Relaxed structures from a DFT study of atomic H adsorbed on bare Co(0001)

They can include metastable forms and reference structures, such as a clean host or a free molecule. Learned potentials proposed many of the starting structures, and made any amorphous part.

A slab (Co64H, net moment 115.4 μB), relaxed in r2SCAN+rVV10 with the first 32 atoms held:
65
Lattice="9.8533 0 0 -4.9267 8.5332 0 0 0 23" pbc="T T F"
Co 0 1.422 5
Co 2.463 1.422 5
Co 4.927 1.422 5
Co 7.39 1.422 5
Co -1.232 3.555 5
Co 1.232 3.555 5
Co 3.695 3.555 5
Co 6.158 3.555 5
Co -2.463 5.689 5
Co 0 5.689 5
Co 2.463 5.689 5
Co 4.927 5.689 5
Co -3.695 7.822 5
Co -1.232 7.822 5
Co 1.232 7.822 5
Co 3.695 7.822 5
Co 1.232 0.711 7.001
Co 3.695 0.711 7.001
Co 6.158 0.711 7.001
Co 8.622 0.711 7.001
Co 0 2.844 7.001
Co 2.463 2.844 7.001
Co 4.927 2.844 7.001
Co 7.39 2.844 7.001
Co -1.232 4.978 7.001
Co 1.232 4.978 7.001
Co 3.695 4.978 7.001
Co 6.158 4.978 7.001
Co -2.463 7.111 7.001
Co 0 7.111 7.001
Co 2.463 7.111 7.001
Co 4.927 7.111 7.001
Co -0.045 1.449 9.07
Co 4.873 1.447 9.07
Co 2.413 1.451 9.068
Co 7.34 1.452 9.06
Co -1.282 3.584 9.061
Co 1.181 3.584 9.06
Co 3.644 3.583 9.059
Co 6.108 3.585 9.06
Co -2.512 5.724 9.071
Co -0.051 5.719 9.06
Co 2.413 5.718 9.063
Co 4.877 5.72 9.059
Co -3.745 7.852 9.068
Co -1.28 7.851 9.069
Co 1.18 7.852 9.06
Co 3.645 7.852 9.06
Co 1.181 0.741 11.022
Co 3.658 0.739 11.023
Co 6.112 0.737 10.984
Co 8.58 0.738 10.985
Co -0.043 2.868 10.985
Co 2.42 2.882 10.987
Co 4.883 2.867 10.984
Co 7.346 2.871 10.988
Co -1.277 5.006 10.985
Co 1.185 5.002 10.986
Co 3.654 5.002 10.984
Co 6.118 5.006 10.984
Co -2.506 7.13 11.024
Co -0.031 7.13 10.988
Co 2.42 7.139 10.986
Co 4.872 7.13 10.987
H 2.414 0.028 11.999

A slab (Co64H, net moment 103.8 μB), relaxed in rev-vdW-DF2 with the first 32 atoms held:
65
Lattice="9.8918 0 0 -4.9459 8.5665 0 0 0 23.0897" pbc="T T F"
Co 0 1.428 5.019
Co 2.473 1.428 5.019
Co 4.946 1.428 5.019
Co 7.419 1.428 5.019
Co -1.237 3.569 5.019
Co 1.237 3.569 5.019
Co 3.709 3.569 5.019
Co 6.182 3.569 5.019
Co -2.473 5.711 5.019
Co 0 5.711 5.019
Co 2.473 5.711 5.019
Co 4.946 5.711 5.019
Co -3.709 7.853 5.019
Co -1.237 7.853 5.019
Co 1.237 7.853 5.019
Co 3.709 7.853 5.019
Co 1.237 0.714 7.028
Co 3.709 0.714 7.028
Co 6.182 0.714 7.028
Co 8.656 0.714 7.028
Co 0 2.855 7.028
Co 2.473 2.855 7.028
Co 4.946 2.855 7.028
Co 7.419 2.855 7.028
Co -1.237 4.997 7.028
Co 1.237 4.997 7.028
Co 3.709 4.997 7.028
Co 6.182 4.997 7.028
Co -2.473 7.139 7.028
Co 0 7.139 7.028
Co 2.473 7.139 7.028
Co 4.946 7.139 7.028
Co 0.004 1.427 9.072
Co 2.472 1.427 9.073
Co 4.946 1.426 9.07
Co 7.422 1.426 9.071
Co -1.235 3.568 9.068
Co 1.239 3.569 9.069
Co 3.711 3.568 9.069
Co 6.184 3.57 9.07
Co -2.47 5.711 9.073
Co 0.002 5.71 9.069
Co 2.475 5.71 9.069
Co 4.946 5.712 9.072
Co -1.235 7.85 9.073
Co 3.712 7.85 9.072
Co -3.708 7.852 9.075
Co 1.238 7.852 9.068
Co 1.235 0.721 11.044
Co 3.714 0.719 11.015
Co 6.18 0.713 11.015
Co 8.645 0.72 11.015
Co 0 2.854 11.01
Co 2.469 2.855 11.011
Co 4.942 2.858 11.015
Co 7.418 2.858 11.015
Co -1.238 5.001 11.01
Co 1.235 4.998 11.014
Co 3.708 5.001 11.011
Co 6.18 4.99 11.015
Co -2.471 7.137 11.044
Co -0.005 7.138 11.01
Co 2.474 7.139 11.01
Co 4.939 7.136 11.044
H -3.715 7.856 12.045

A slab (Co64H, net moment 106 μB), relaxed in vdW-DF2 with the first 32 atoms held:
65
Lattice="10.2031 0 0 -5.1016 8.8362 0 0 0 23.8165" pbc="T T F"
Co 0 1.472 5.178
Co 2.55 1.472 5.178
Co 5.102 1.472 5.178
Co 7.652 1.472 5.178
Co -1.276 3.681 5.178
Co 1.276 3.681 5.178
Co 3.826 3.681 5.178
Co 6.377 3.681 5.178
Co -2.55 5.891 5.178
Co 0 5.891 5.178
Co 2.55 5.891 5.178
Co 5.102 5.891 5.178
Co -3.826 8.1 5.178
Co -1.276 8.1 5.178
Co 1.276 8.1 5.178
Co 3.826 8.1 5.178
Co 1.276 0.736 7.25
Co 3.826 0.736 7.25
Co 6.377 0.736 7.25
Co 8.928 0.736 7.25
Co 0 2.945 7.25
Co 2.55 2.945 7.25
Co 5.102 2.945 7.25
Co 7.652 2.945 7.25
Co -1.276 5.155 7.25
Co 1.276 5.155 7.25
Co 3.826 5.155 7.25
Co 6.377 5.155 7.25
Co -2.55 7.363 7.25
Co 0 7.363 7.25
Co 2.55 7.363 7.25
Co 5.102 7.363 7.25
Co 0.017 1.464 9.363
Co 2.56 1.463 9.363
Co 5.113 1.464 9.356
Co 7.668 1.464 9.358
Co -1.262 3.673 9.356
Co 1.29 3.674 9.357
Co 3.84 3.674 9.357
Co 6.39 3.675 9.356
Co -2.534 5.886 9.363
Co 0.015 5.882 9.357
Co 2.565 5.882 9.357
Co 5.114 5.887 9.363
Co -3.812 8.092 9.359
Co -1.263 8.088 9.363
Co 1.29 8.092 9.356
Co 3.842 8.089 9.363
Co 1.286 0.738 11.396
Co 3.852 0.737 11.357
Co 6.388 0.727 11.359
Co 8.924 0.738 11.358
Co 0.014 2.936 11.355
Co 2.559 2.936 11.355
Co 5.11 2.941 11.359
Co 7.666 2.94 11.359
Co 1.288 5.147 11.359
Co 6.389 5.132 11.357
Co -1.264 5.152 11.355
Co 3.838 5.152 11.356
Co -2.533 7.353 11.396
Co 0.007 7.354 11.355
Co 2.566 7.356 11.355
Co 5.105 7.353 11.396
H -3.816 8.094 12.38

A slab (Co64H, net moment 108.6 μB), relaxed in RPBE with the first 32 atoms held:
65
Lattice="10.0524 0 0 -5.0262 8.7056 0 0 0 23.4646" pbc="T T F"
Co 0 1.451 5.101
Co 2.513 1.451 5.101
Co 5.027 1.451 5.101
Co 7.539 1.451 5.101
Co -1.257 3.627 5.101
Co 1.257 3.627 5.101
Co 3.77 3.627 5.101
Co 6.282 3.627 5.101
Co -2.513 5.804 5.101
Co 0 5.804 5.101
Co 2.513 5.804 5.101
Co 5.026 5.804 5.101
Co -3.77 7.98 5.101
Co -1.257 7.98 5.101
Co 1.257 7.98 5.101
Co 3.77 7.98 5.101
Co 1.257 0.725 7.142
Co 3.77 0.725 7.142
Co 6.282 0.725 7.142
Co 8.796 0.725 7.142
Co 0 2.901 7.142
Co 2.513 2.901 7.142
Co 5.027 2.901 7.142
Co 7.539 2.901 7.142
Co -1.257 5.079 7.142
Co 1.257 5.079 7.142
Co 3.77 5.079 7.142
Co 6.282 5.079 7.142
Co -2.513 7.255 7.142
Co 0 7.255 7.142
Co 2.513 7.255 7.142
Co 5.027 7.255 7.142
Co -0.003 1.453 9.224
Co 2.505 1.452 9.224
Co 5.019 1.452 9.219
Co 7.537 1.452 9.221
Co -1.261 3.629 9.218
Co 1.252 3.63 9.219
Co 3.765 3.63 9.218
Co 6.278 3.632 9.219
Co -2.515 5.808 9.225
Co -0.004 5.806 9.219
Co 2.509 5.806 9.219
Co 5.021 5.809 9.224
Co -3.773 7.982 9.222
Co -1.261 7.98 9.225
Co 1.253 7.983 9.218
Co 3.767 7.981 9.224
Co 1.252 0.731 11.22
Co 3.774 0.732 11.188
Co 6.278 0.725 11.187
Co 8.782 0.733 11.188
Co -0.002 2.901 11.183
Co 2.507 2.901 11.183
Co 5.02 2.905 11.186
Co 7.537 2.905 11.187
Co -1.26 5.084 11.183
Co 1.253 5.08 11.186
Co 3.767 5.084 11.183
Co 6.279 5.071 11.187
Co -2.514 7.255 11.221
Co -0.007 7.255 11.183
Co 2.513 7.256 11.183
Co 5.019 7.256 11.22
H -3.773 7.982 12.216
